Relaxed structures from a DFT study of the reaction PH2* → PH* + H* (decomposition of an adsorbed fragment; the group's H moves to a surface Ge atom that is bonded to its site, and its P atom bonds to a surface Ge atom that is bonded to its site) at neighbouring atoms of two dimers in one row (Ge-PH2 and Ge-H) on otherwise clean Ge(001)-2×1

They can include metastable forms and reference structures, such as a clean host or a free molecule. Learned potentials proposed many of the starting structures, and made any amorphous part.

A slab (Ge112H35P), relaxed in r2SCAN+rVV10 with the first 64 atoms held:
148
Lattice="16.001 0 0 0 16.001 0 0 0 25" pbc="T T F"
H 2 0.829 6
H 6 0.829 6
H 10.001 0.829 6
H 14.001 0.829 6
H 2 3.171 6
H 6 3.171 6
H 10.001 3.171 6
H 14.001 3.171 6
H 2 4.829 6
H 6 4.829 6
H 10.001 4.829 6
H 14.001 4.829 6
H 2 7.171 6
H 6 7.171 6
H 10.001 7.171 6
H 14.001 7.171 6
H 2 8.83 6
H 6 8.83 6
H 10.001 8.83 6
H 14.001 8.83 6
H 2 11.172 6
H 6 11.172 6
H 10.001 11.172 6
H 14.001 11.172 6
H 2 12.83 6
H 6 12.83 6
H 10.001 12.83 6
H 14.001 12.83 6
H 2 15.172 6
H 6 15.172 6
H 10.001 15.172 6
H 14.001 15.172 6
Ge 2 2 7
Ge 6 2 7
Ge 10.001 2 7
Ge 14.001 2 7
Ge 2 6 7
Ge 6 6 7
Ge 10.001 6 7
Ge 14.001 6 7
Ge 2 10.001 7
Ge 6 10.001 7
Ge 10.001 10.001 7
Ge 14.001 10.001 7
Ge 2 14.001 7
Ge 6 14.001 7
Ge 10.001 14.001 7
Ge 14.001 14.001 7
Ge 0 2 8.414
Ge 4 2 8.414
Ge 8.001 2 8.414
Ge 12.001 2 8.414
Ge 0 6 8.414
Ge 4 6 8.414
Ge 8.001 6 8.414
Ge 12.001 6 8.414
Ge 0 10.001 8.414
Ge 4 10.001 8.414
Ge 8.001 10.001 8.414
Ge 12.001 10.001 8.414
Ge 0 14.001 8.414
Ge 4 14.001 8.414
Ge 8.001 14.001 8.414
Ge 12.001 14.001 8.414
Ge 7.942 0.001 9.829
Ge 12.011 0.004 9.826
Ge 15.935 0 9.825
Ge 4.054 3.997 9.817
Ge 7.981 4.002 9.821
Ge 12.063 4 9.821
Ge 15.987 3.999 9.821
Ge 4.013 8.001 9.824
Ge 7.942 8.002 9.82
Ge 12.021 7.999 9.819
Ge 15.94 8.002 9.823
Ge 4.065 12.002 9.822
Ge 7.992 11.997 9.833
Ge 12.06 11.999 9.825
Ge 15.99 12.003 9.824
Ge 4.017 15.999 9.829
Ge 2.028 3.999 11.143
Ge 10.029 3.992 11.138
Ge 1.968 8.002 11.146
Ge 9.979 8.016 11.134
Ge 2.035 12.005 11.144
Ge 1.966 15.998 11.144
Ge 10.042 12.011 11.164
Ge 9.973 15.992 11.156
Ge 6.018 3.984 11.316
Ge 14.031 3.992 11.324
Ge 5.974 8.011 11.324
Ge 13.973 8.007 11.328
Ge 6.025 12.013 11.329
Ge 14.032 12.014 11.323
Ge 5.975 15.986 11.337
Ge 13.966 15.998 11.33
Ge 1.996 2 12.531
Ge 10.003 2.006 12.539
Ge 1.994 6 12.532
Ge 9.997 6.009 12.501
Ge 1.997 10.003 12.533
Ge 9.976 9.987 12.539
Ge 1.997 14.002 12.542
Ge 9.97 14.009 12.552
Ge 5.99 1.993 12.789
Ge 13.995 1.998 12.793
Ge 5.956 5.991 12.753
Ge 14.011 5.995 12.771
Ge 5.987 10.01 12.785
Ge 14 10.015 12.782
Ge 6.025 13.997 12.818
Ge 13.975 14.004 12.798
Ge 8.072 1.824 14.13
Ge 0.083 1.866 14.127
Ge 3.904 2.123 14.127
Ge 11.909 2.12 14.138
Ge 3.9 5.868 14.132
Ge 11.915 5.856 14.089
Ge 8.053 5.992 14.052
Ge 0.083 6.126 14.126
Ge 0.083 9.879 14.122
Ge 3.907 10.138 14.132
Ge 8.085 10.068 14.088
Ge 11.918 10.216 14.12
Ge 3.919 13.867 14.13
Ge 11.888 13.863 14.138
Ge 0.072 14.132 14.126
Ge 8.123 14.05 14.144
Ge 9.005 3.924 14.931
Ge 0.981 3.995 14.915
Ge 3.009 8.006 14.909
Ge 11.199 8.035 14.884
Ge 0.978 12.008 14.917
Ge 3.01 15.991 14.915
Ge 10.986 15.991 14.91
Ge 8.723 8.014 15.277
Ge 8.803 12.029 15.375
Ge 3.373 3.993 15.744
Ge 11.398 4.009 15.74
Ge 0.616 8.004 15.733
Ge 3.369 12.006 15.748
Ge 0.618 15.998 15.742
Ge 8.607 15.957 15.722
Ge 11.351 12.022 15.787
H 8.081 11.987 16.739
H 6.864 7.887 17.364
P 8.256 8.102 17.566
H 8.51 6.717 17.771

A slab (Ge112H37P), relaxed in r2SCAN+rVV10 with the first 64 atoms held:
150
Lattice="16.001 0 0 0 16.001 0 0 0 25" pbc="T T F"
H 2 0.829 6
H 6 0.829 6
H 10.001 0.829 6
H 14.001 0.829 6
H 2 3.171 6
H 6 3.171 6
H 10.001 3.171 6
H 14.001 3.171 6
H 2 4.829 6
H 6 4.829 6
H 10.001 4.829 6
H 14.001 4.829 6
H 2 7.171 6
H 6 7.171 6
H 10.001 7.171 6
H 14.001 7.171 6
H 2 8.83 6
H 6 8.83 6
H 10.001 8.83 6
H 14.001 8.83 6
H 2 11.172 6
H 6 11.172 6
H 10.001 11.172 6
H 14.001 11.172 6
H 2 12.83 6
H 6 12.83 6
H 10.001 12.83 6
H 14.001 12.83 6
H 2 15.172 6
H 6 15.172 6
H 10.001 15.172 6
H 14.001 15.172 6
Ge 2 2 7
Ge 6 2 7
Ge 10.001 2 7
Ge 14.001 2 7
Ge 2 6 7
Ge 6 6 7
Ge 10.001 6 7
Ge 14.001 6 7
Ge 2 10.001 7
Ge 6 10.001 7
Ge 10.001 10.001 7
Ge 14.001 10.001 7
Ge 2 14.001 7
Ge 6 14.001 7
Ge 10.001 14.001 7
Ge 14.001 14.001 7
Ge 0 2 8.414
Ge 4 2 8.414
Ge 8.001 2 8.414
Ge 12.001 2 8.414
Ge 0 6 8.414
Ge 4 6 8.414
Ge 8.001 6 8.414
Ge 12.001 6 8.414
Ge 0 10.001 8.414
Ge 4 10.001 8.414
Ge 8.001 10.001 8.414
Ge 12.001 10.001 8.414
Ge 0 14.001 8.414
Ge 4 14.001 8.414
Ge 8.001 14.001 8.414
Ge 12.001 14.001 8.414
Ge 4.059 0.001 9.821
Ge 7.987 0.004 9.822
Ge 12.058 0.001 9.825
Ge 15.981 0 9.829
Ge 4.018 4 9.827
Ge 7.943 3.999 9.825
Ge 12.015 3.996 9.821
Ge 15.941 4 9.822
Ge 4.061 7.999 9.823
Ge 7.981 7.999 9.819
Ge 12.048 8 9.823
Ge 15.984 8.001 9.828
Ge 4.015 12.001 9.826
Ge 7.953 12.001 9.822
Ge 12.021 12.002 9.819
Ge 15.94 12.002 9.824
Ge 2.029 0 11.144
Ge 10.025 0 11.147
Ge 1.97 4 11.144
Ge 9.976 4.001 11.146
Ge 2.031 8 11.147
Ge 10.016 8.003 11.143
Ge 1.969 12 11.147
Ge 9.986 11.998 11.142
Ge 6.027 0.007 11.322
Ge 5.976 4.006 11.334
Ge 13.973 3.995 11.323
Ge 6.027 7.993 11.328
Ge 14.017 8.006 11.325
Ge 5.983 11.996 11.32
Ge 13.974 12.007 11.33
Ge 14.022 15.994 11.338
Ge 1.999 2.001 12.534
Ge 10.002 2.001 12.544
Ge 2.001 5.999 12.536
Ge 9.967 5.997 12.513
Ge 2 10 12.539
Ge 10.004 10.001 12.506
Ge 1.999 14.002 12.535
Ge 10.036 14.004 12.512
Ge 5.997 2.001 12.791
Ge 14.003 2.001 12.792
Ge 6.016 5.999 12.804
Ge 14.012 5.999 12.775
Ge 5.999 10 12.781
Ge 14.001 10.002 12.788
Ge 5.986 14.003 12.77
Ge 13.982 14 12.809
Ge 3.911 1.873 14.13
Ge 11.921 1.857 14.145
Ge 0.088 2.126 14.13
Ge 8.079 2.149 14.142
Ge 0.088 5.868 14.132
Ge 8.121 5.906 14.114
Ge 11.902 6.026 14.072
Ge 3.919 6.131 14.126
Ge 3.919 9.871 14.131
Ge 8.119 10 14.058
Ge 11.881 10.007 14.07
Ge 0.085 10.13 14.133
Ge 0.082 13.867 14.128
Ge 8.097 13.977 14.062
Ge 3.913 14.133 14.131
Ge 11.875 14.092 14.124
Ge 9.04 0.052 14.935
Ge 3.014 4.005 14.917
Ge 10.956 3.952 14.939
Ge 0.986 7.999 14.918
Ge 3.017 12 14.916
Ge 0.985 15.995 14.914
Ge 8.697 7.975 15.319
Ge 11.199 8.014 15.331
Ge 8.786 11.992 15.329
Ge 11.28 12.028 15.315
Ge 3.376 0.003 15.744
Ge 0.622 3.996 15.745
Ge 8.575 4.03 15.74
Ge 3.379 7.997 15.742
Ge 0.627 12.002 15.744
Ge 11.422 15.975 15.739
H 11.743 7.989 16.771
H 8.22 12.018 16.758
H 11.781 11.991 16.769
H 6.599 7.938 17.179
P 7.96 8.172 17.528
H 8.194 6.801 17.827

A slab (Ge112H35P), relaxed in r2SCAN+rVV10 with the first 64 atoms held:
148
Lattice="16.001 0 0 0 16.001 0 0 0 25" pbc="T T F"
H 2 0.829 6
H 6 0.829 6
H 10.001 0.829 6
H 14.001 0.829 6
H 2 3.171 6
H 6 3.171 6
H 10.001 3.171 6
H 14.001 3.171 6
H 2 4.829 6
H 6 4.829 6
H 10.001 4.829 6
H 14.001 4.829 6
H 2 7.171 6
H 6 7.171 6
H 10.001 7.171 6
H 14.001 7.171 6
H 2 8.83 6
H 6 8.83 6
H 10.001 8.83 6
H 14.001 8.83 6
H 2 11.172 6
H 6 11.172 6
H 10.001 11.172 6
H 14.001 11.172 6
H 2 12.83 6
H 6 12.83 6
H 10.001 12.83 6
H 14.001 12.83 6
H 2 15.172 6
H 6 15.172 6
H 10.001 15.172 6
H 14.001 15.172 6
Ge 2 2 7
Ge 6 2 7
Ge 10.001 2 7
Ge 14.001 2 7
Ge 2 6 7
Ge 6 6 7
Ge 10.001 6 7
Ge 14.001 6 7
Ge 2 10.001 7
Ge 6 10.001 7
Ge 10.001 10.001 7
Ge 14.001 10.001 7
Ge 2 14.001 7
Ge 6 14.001 7
Ge 10.001 14.001 7
Ge 14.001 14.001 7
Ge 0 2 8.414
Ge 4 2 8.414
Ge 8.001 2 8.414
Ge 12.001 2 8.414
Ge 0 6 8.414
Ge 4 6 8.414
Ge 8.001 6 8.414
Ge 12.001 6 8.414
Ge 0 10.001 8.414
Ge 4 10.001 8.414
Ge 8.001 10.001 8.414
Ge 12.001 10.001 8.414
Ge 0 14.001 8.414
Ge 4 14.001 8.414
Ge 8.001 14.001 8.414
Ge 12.001 14.001 8.414
Ge 4.055 0.002 9.817
Ge 7.981 -0.001 9.821
Ge 12.062 0 9.822
Ge 15.987 0.002 9.821
Ge 4.016 4.001 9.828
Ge 7.942 4 9.829
Ge 12.011 3.995 9.825
Ge 15.935 4.001 9.825
Ge 4.064 7.999 9.822
Ge 7.991 8.004 9.833
Ge 12.06 8.002 9.826
Ge 15.99 7.999 9.825
Ge 4.013 12 9.824
Ge 7.943 12 9.821
Ge 12.022 12.002 9.819
Ge 15.94 12 9.823
Ge 2.028 0.003 11.143
Ge 10.028 0.006 11.139
Ge 1.966 4.003 11.144
Ge 2.035 7.998 11.144
Ge 1.969 11.998 11.146
Ge 9.981 11.981 11.134
Ge 9.974 4.006 11.153
Ge 10.039 7.987 11.163
Ge 6.019 0.015 11.317
Ge 14.031 0.011 11.324
Ge 5.973 4.015 11.336
Ge 13.966 4.006 11.33
Ge 6.025 7.988 11.329
Ge 14.031 7.99 11.324
Ge 5.975 11.991 11.325
Ge 13.973 11.996 11.328
Ge 1.996 2.002 12.534
Ge 10.002 1.993 12.54
Ge 1.997 6.001 12.539
Ge 1.997 9.998 12.536
Ge 9.974 10.008 12.539
Ge 1.996 14.001 12.528
Ge 9.997 13.988 12.499
Ge 9.97 5.988 12.55
Ge 5.99 2.008 12.788
Ge 13.995 2.006 12.791
Ge 6.021 6.004 12.817
Ge 13.975 6 12.8
Ge 5.985 9.991 12.784
Ge 13.997 9.989 12.781
Ge 5.959 14.009 12.757
Ge 14.013 14.008 12.773
Ge 3.906 1.879 14.129
Ge 11.908 1.897 14.135
Ge 0.08 2.135 14.129
Ge 8.07 2.178 14.132
Ge 0.073 5.869 14.124
Ge 8.119 5.945 14.136
Ge 3.917 6.135 14.129
Ge 11.887 6.154 14.141
Ge 11.913 9.801 14.118
Ge 3.909 9.865 14.134
Ge 8.083 9.933 14.087
Ge 0.08 10.123 14.123
Ge 0.087 13.875 14.124
Ge 8.058 14.007 14.055
Ge 3.899 14.135 14.131
Ge 11.917 14.162 14.089
Ge 0.981 0.007 14.912
Ge 9.007 0.078 14.932
Ge 3.009 4.011 14.917
Ge 10.985 4.027 14.909
Ge 0.975 7.994 14.917
Ge 3.01 11.997 14.91
Ge 11.198 11.983 14.883
Ge 8.727 11.986 15.265
Ge 8.797 7.968 15.378
Ge 3.373 0.008 15.744
Ge 11.401 0.008 15.738
Ge 0.617 4.005 15.742
Ge 8.606 4.046 15.724
Ge 3.366 7.997 15.748
Ge 0.616 11.999 15.734
Ge 11.351 7.994 15.79
H 8.4 12.041 16.765
H 6.463 7.853 16.988
P 7.764 8.17 17.475
H 8.034 6.824 17.848

A slab (Ge112H37P), relaxed in r2SCAN+rVV10 with the first 64 atoms held:
150
Lattice="16.001 0 0 0 16.001 0 0 0 25" pbc="T T F"
H 2 0.829 6
H 6 0.829 6
H 10.001 0.829 6
H 14.001 0.829 6
H 2 3.171 6
H 6 3.171 6
H 10.001 3.171 6
H 14.001 3.171 6
H 2 4.829 6
H 6 4.829 6
H 10.001 4.829 6
H 14.001 4.829 6
H 2 7.171 6
H 6 7.171 6
H 10.001 7.171 6
H 14.001 7.171 6
H 2 8.83 6
H 6 8.83 6
H 10.001 8.83 6
H 14.001 8.83 6
H 2 11.172 6
H 6 11.172 6
H 10.001 11.172 6
H 14.001 11.172 6
H 2 12.83 6
H 6 12.83 6
H 10.001 12.83 6
H 14.001 12.83 6
H 2 15.172 6
H 6 15.172 6
H 10.001 15.172 6
H 14.001 15.172 6
Ge 2 2 7
Ge 6 2 7
Ge 10.001 2 7
Ge 14.001 2 7
Ge 2 6 7
Ge 6 6 7
Ge 10.001 6 7
Ge 14.001 6 7
Ge 2 10.001 7
Ge 6 10.001 7
Ge 10.001 10.001 7
Ge 14.001 10.001 7
Ge 2 14.001 7
Ge 6 14.001 7
Ge 10.001 14.001 7
Ge 14.001 14.001 7
Ge 0 2 8.414
Ge 4 2 8.414
Ge 8.001 2 8.414
Ge 12.001 2 8.414
Ge 0 6 8.414
Ge 4 6 8.414
Ge 8.001 6 8.414
Ge 12.001 6 8.414
Ge 0 10.001 8.414
Ge 4 10.001 8.414
Ge 8.001 10.001 8.414
Ge 12.001 10.001 8.414
Ge 0 14.001 8.414
Ge 4 14.001 8.414
Ge 8.001 14.001 8.414
Ge 12.001 14.001 8.414
Ge 4.06 0.001 9.822
Ge 7.987 0.004 9.822
Ge 12.06 0.001 9.826
Ge 15.983 0 9.828
Ge 4.014 3.998 9.822
Ge 7.951 4.001 9.83
Ge 12.005 3.999 9.828
Ge 15.947 3.996 9.816
Ge 4.061 8 9.822
Ge 7.975 8 9.819
Ge 12.053 8.001 9.822
Ge 15.986 8.001 9.826
Ge 4.011 12.003 9.821
Ge 7.963 11.998 9.829
Ge 12.012 12 9.826
Ge 15.946 12.004 9.818
Ge 2.031 0 11.143
Ge 10.027 0 11.148
Ge 1.971 4 11.143
Ge 2.031 8.003 11.145
Ge 10.015 8.004 11.135
Ge 1.97 12.003 11.147
Ge 9.974 4.03 11.18
Ge 9.986 11.971 11.177
Ge 6.029 0.006 11.324
Ge 5.972 3.996 11.32
Ge 13.98 3.984 11.306
Ge 6.023 7.993 11.33
Ge 14.022 8.004 11.323
Ge 5.977 12.006 11.306
Ge 13.981 12.018 11.313
Ge 14.025 15.992 11.337
Ge 2.001 2 12.533
Ge 9.999 2.004 12.548
Ge 2.003 6.001 12.533
Ge 2.003 10.002 12.538
Ge 2.001 14.004 12.536
Ge 10.038 14.001 12.515
Ge 9.964 6.044 12.556
Ge 10 9.956 12.552
Ge 5.997 2.002 12.792
Ge 14.009 1.998 12.788
Ge 6.01 5.98 12.785
Ge 14.026 5.979 12.751
Ge 5.988 10.019 12.762
Ge 14.016 10.02 12.761
Ge 5.986 14.002 12.771
Ge 13.985 13.999 12.808
Ge 11.928 1.845 14.141
Ge 3.912 1.873 14.13
Ge 0.092 2.126 14.13
Ge 8.079 2.147 14.147
Ge 0.088 5.865 14.124
Ge 8.093 5.907 14.125
Ge 11.933 6.004 14.055
Ge 3.922 6.128 14.119
Ge 3.92 9.873 14.127
Ge 8.082 10.007 14.064
Ge 11.921 10.016 14.061
Ge 0.085 10.132 14.126
Ge 0.084 13.867 14.128
Ge 8.098 13.977 14.066
Ge 3.913 14.13 14.132
Ge 11.878 14.088 14.124
Ge 9.042 0.049 14.941
Ge 10.971 3.936 14.941
Ge 3.015 4.004 14.912
Ge 0.979 7.999 14.908
Ge 3.017 11.998 14.919
Ge 0.988 15.994 14.916
Ge 8.788 11.991 15.332
Ge 11.285 12.024 15.32
Ge 8.154 7.983 15.425
Ge 11.796 8.01 15.452
Ge 3.38 0.002 15.745
Ge 0.624 3.998 15.743
Ge 8.591 4.03 15.74
Ge 3.378 7.996 15.735
Ge 0.624 11.999 15.743
Ge 11.427 15.968 15.744
H 6.926 8.012 16.362
H 13.031 7.98 16.375
H 8.222 12.015 16.761
H 11.783 11.984 16.775
P 9.969 8.187 16.887
H 9.973 6.816 17.278

A slab (Ge112H35P), relaxed in r2SCAN+rVV10 with the first 64 atoms held:
148
Lattice="16.001 0 0 0 16.001 0 0 0 25" pbc="T T F"
H 2 0.829 6
H 6 0.829 6
H 10.001 0.829 6
H 14.001 0.829 6
H 2 3.171 6
H 6 3.171 6
H 10.001 3.171 6
H 14.001 3.171 6
H 2 4.829 6
H 6 4.829 6
H 10.001 4.829 6
H 14.001 4.829 6
H 2 7.171 6
H 6 7.171 6
H 10.001 7.171 6
H 14.001 7.171 6
H 2 8.83 6
H 6 8.83 6
H 10.001 8.83 6
H 14.001 8.83 6
H 2 11.172 6
H 6 11.172 6
H 10.001 11.172 6
H 14.001 11.172 6
H 2 12.83 6
H 6 12.83 6
H 10.001 12.83 6
H 14.001 12.83 6
H 2 15.172 6
H 6 15.172 6
H 10.001 15.172 6
H 14.001 15.172 6
Ge 2 2 7
Ge 6 2 7
Ge 10.001 2 7
Ge 14.001 2 7
Ge 2 6 7
Ge 6 6 7
Ge 10.001 6 7
Ge 14.001 6 7
Ge 2 10.001 7
Ge 6 10.001 7
Ge 10.001 10.001 7
Ge 14.001 10.001 7
Ge 2 14.001 7
Ge 6 14.001 7
Ge 10.001 14.001 7
Ge 14.001 14.001 7
Ge 0 2 8.414
Ge 4 2 8.414
Ge 8.001 2 8.414
Ge 12.001 2 8.414
Ge 0 6 8.414
Ge 4 6 8.414
Ge 8.001 6 8.414
Ge 12.001 6 8.414
Ge 0 10.001 8.414
Ge 4 10.001 8.414
Ge 8.001 10.001 8.414
Ge 12.001 10.001 8.414
Ge 0 14.001 8.414
Ge 4 14.001 8.414
Ge 8.001 14.001 8.414
Ge 12.001 14.001 8.414
Ge 4.06 0.002 9.82
Ge 7.988 0.003 9.824
Ge 12.058 0 9.828
Ge 15.983 0 9.827
Ge 4.014 3.997 9.821
Ge 7.95 4.002 9.83
Ge 12.006 4 9.828
Ge 15.948 3.996 9.814
Ge 4.061 7.999 9.822
Ge 7.973 8 9.82
Ge 12.049 8.001 9.826
Ge 15.986 8.001 9.825
Ge 4.013 12.004 9.82
Ge 7.963 11.998 9.83
Ge 12.014 11.999 9.827
Ge 15.947 12.005 9.817
Ge 2.03 0.001 11.143
Ge 1.971 4.001 11.143
Ge 2.031 8.001 11.145
Ge 10.01 8.003 11.143
Ge 1.971 12.002 11.145
Ge 9.973 4.031 11.179
Ge 9.988 11.97 11.179
Ge 10.028 15.998 11.156
Ge 6.027 0.008 11.322
Ge 5.971 3.995 11.318
Ge 13.981 3.985 11.304
Ge 6.022 7.992 11.332
Ge 14.022 8.002 11.323
Ge 5.977 12.006 11.306
Ge 13.983 12.019 11.312
Ge 14.024 15.995 11.336
Ge 2.001 2.001 12.531
Ge 9.998 2.008 12.547
Ge 2.002 6 12.533
Ge 2.003 10.002 12.535
Ge 2 14.003 12.533
Ge 10.028 13.99 12.53
Ge 9.965 6.046 12.566
Ge 9.993 9.958 12.564
Ge 5.995 2.002 12.791
Ge 14.008 2.001 12.787
Ge 6.005 5.975 12.784
Ge 14.027 5.977 12.75
Ge 5.988 10.02 12.76
Ge 14.022 10.021 12.757
Ge 5.983 14.005 12.768
Ge 13.988 14 12.806
Ge 3.91 1.874 14.129
Ge 11.925 1.857 14.136
Ge 0.091 2.127 14.128
Ge 8.078 2.144 14.144
Ge 0.089 5.866 14.124
Ge 8.076 5.889 14.139
Ge 11.936 6.01 14.059
Ge 3.92 6.128 14.118
Ge 3.921 9.872 14.122
Ge 8.063 10.004 14.086
Ge 11.933 10.023 14.062
Ge 0.087 10.13 14.124
Ge 0.085 13.867 14.126
Ge 8.085 13.976 14.076
Ge 3.912 14.131 14.13
Ge 11.889 14.091 14.132
Ge 9.038 0.048 14.935
Ge 10.97 3.945 14.945
Ge 3.013 4.005 14.914
Ge 0.985 7.998 14.909
Ge 3.017 11.997 14.912
Ge 0.986 15.995 14.913
Ge 8.784 11.989 15.338
Ge 11.296 12.025 15.346
Ge 8.127 7.975 15.435
Ge 11.819 8.018 15.452
Ge 3.378 0.002 15.742
Ge 0.621 3.998 15.742
Ge 8.589 4.018 15.749
Ge 3.387 7.998 15.735
Ge 0.625 11.998 15.741
Ge 11.422 15.981 15.735
H 13.061 7.986 16.373
H 8.213 12.019 16.764
P 9.96 8.183 16.862
H 9.968 6.811 17.247

A slab (Ge112H35P), relaxed in r2SCAN+rVV10 with the first 64 atoms held:
148
Lattice="16.001 0 0 0 16.001 0 0 0 25" pbc="T T F"
H 2 0.829 6
H 6 0.829 6
H 10.001 0.829 6
H 14.001 0.829 6
H 2 3.171 6
H 6 3.171 6
H 10.001 3.171 6
H 14.001 3.171 6
H 2 4.829 6
H 6 4.829 6
H 10.001 4.829 6
H 14.001 4.829 6
H 2 7.171 6
H 6 7.171 6
H 10.001 7.171 6
H 14.001 7.171 6
H 2 8.83 6
H 6 8.83 6
H 10.001 8.83 6
H 14.001 8.83 6
H 2 11.172 6
H 6 11.172 6
H 10.001 11.172 6
H 14.001 11.172 6
H 2 12.83 6
H 6 12.83 6
H 10.001 12.83 6
H 14.001 12.83 6
H 2 15.172 6
H 6 15.172 6
H 10.001 15.172 6
H 14.001 15.172 6
Ge 2 2 7
Ge 6 2 7
Ge 10.001 2 7
Ge 14.001 2 7
Ge 2 6 7
Ge 6 6 7
Ge 10.001 6 7
Ge 14.001 6 7
Ge 2 10.001 7
Ge 6 10.001 7
Ge 10.001 10.001 7
Ge 14.001 10.001 7
Ge 2 14.001 7
Ge 6 14.001 7
Ge 10.001 14.001 7
Ge 14.001 14.001 7
Ge 0 2 8.414
Ge 4 2 8.414
Ge 8.001 2 8.414
Ge 12.001 2 8.414
Ge 0 6 8.414
Ge 4 6 8.414
Ge 8.001 6 8.414
Ge 12.001 6 8.414
Ge 0 10.001 8.414
Ge 4 10.001 8.414
Ge 8.001 10.001 8.414
Ge 12.001 10.001 8.414
Ge 0 14.001 8.414
Ge 4 14.001 8.414
Ge 8.001 14.001 8.414
Ge 12.001 14.001 8.414
Ge 4.058 0 9.821
Ge 7.995 0 9.829
Ge 12.054 0 9.838
Ge 15.968 0 9.838
Ge 4.01 3.995 9.819
Ge 7.958 4.012 9.834
Ge 12.026 4.009 9.834
Ge 15.951 3.994 9.81
Ge 4.046 8 9.815
Ge 7.973 8 9.818
Ge 12.049 7.999 9.826
Ge 15.977 8 9.823
Ge 4.012 12.004 9.821
Ge 7.956 11.994 9.828
Ge 12.025 11.996 9.828
Ge 15.948 12.006 9.812
Ge 2.028 -0.001 11.141
Ge 1.971 3.993 11.145
Ge 2.021 8.001 11.143
Ge 10.008 8.006 11.147
Ge 1.969 12.005 11.144
Ge 10.026 0.002 11.168
Ge 9.989 3.986 11.18
Ge 9.986 12.027 11.161
Ge 5.974 3.974 11.308
Ge 14 3.958 11.311
Ge 6.014 8 11.31
Ge 14.014 7.999 11.329
Ge 5.976 12.018 11.31
Ge 13.995 12.034 11.314
Ge 6.03 15.997 11.317
Ge 14.01 15.996 11.363
Ge 2.001 1.995 12.539
Ge 1.999 5.999 12.526
Ge 2 10.001 12.529
Ge 10.019 9.98 12.534
Ge 2 14.004 12.537
Ge 10.055 1.998 12.56
Ge 10.013 6.055 12.57
Ge 10.058 14.005 12.558
Ge 5.955 5.978 12.738
Ge 14.029 5.964 12.738
Ge 5.968 10.016 12.747
Ge 14.018 10.027 12.742
Ge 6.006 1.986 12.786
Ge 13.957 1.993 12.829
Ge 6.007 14.007 12.788
Ge 13.951 13.998 12.834
Ge 8.07 10.126 14.05
Ge 3.921 1.861 14.131
Ge 8.11 2.035 14.105
Ge 0.075 2.121 14.12
Ge 11.969 5.754 14.086
Ge 0.086 5.854 14.118
Ge 8.039 5.85 14.059
Ge 3.903 6.118 14.121
Ge 3.909 9.878 14.123
Ge 0.081 10.139 14.116
Ge 11.945 10.217 14.08
Ge 0.074 13.87 14.12
Ge 8.112 13.94 14.105
Ge 3.919 14.134 14.129
Ge 11.872 2.017 14.193
Ge 11.868 13.96 14.201
Ge 3.012 3.985 14.913
Ge 0.968 7.998 14.892
Ge 3.012 12.009 14.913
Ge 0.98 15.995 14.914
Ge 11.655 7.99 15.006
Ge 9.125 15.987 14.954
Ge 8.45 7.99 15.115
Ge 8.902 3.969 15.397
Ge 8.905 12.007 15.401
Ge 0.621 3.986 15.737
Ge 3.369 7.998 15.728
Ge 0.621 12.004 15.737
Ge 3.375 15.998 15.746
Ge 11.49 15.993 15.656
Ge 11.442 3.957 15.751
Ge 11.446 12.013 15.765
H 8.128 4.013 16.733
P 10.083 7.999 16.73
H 8.114 11.966 16.726
H 10.083 6.577 16.868
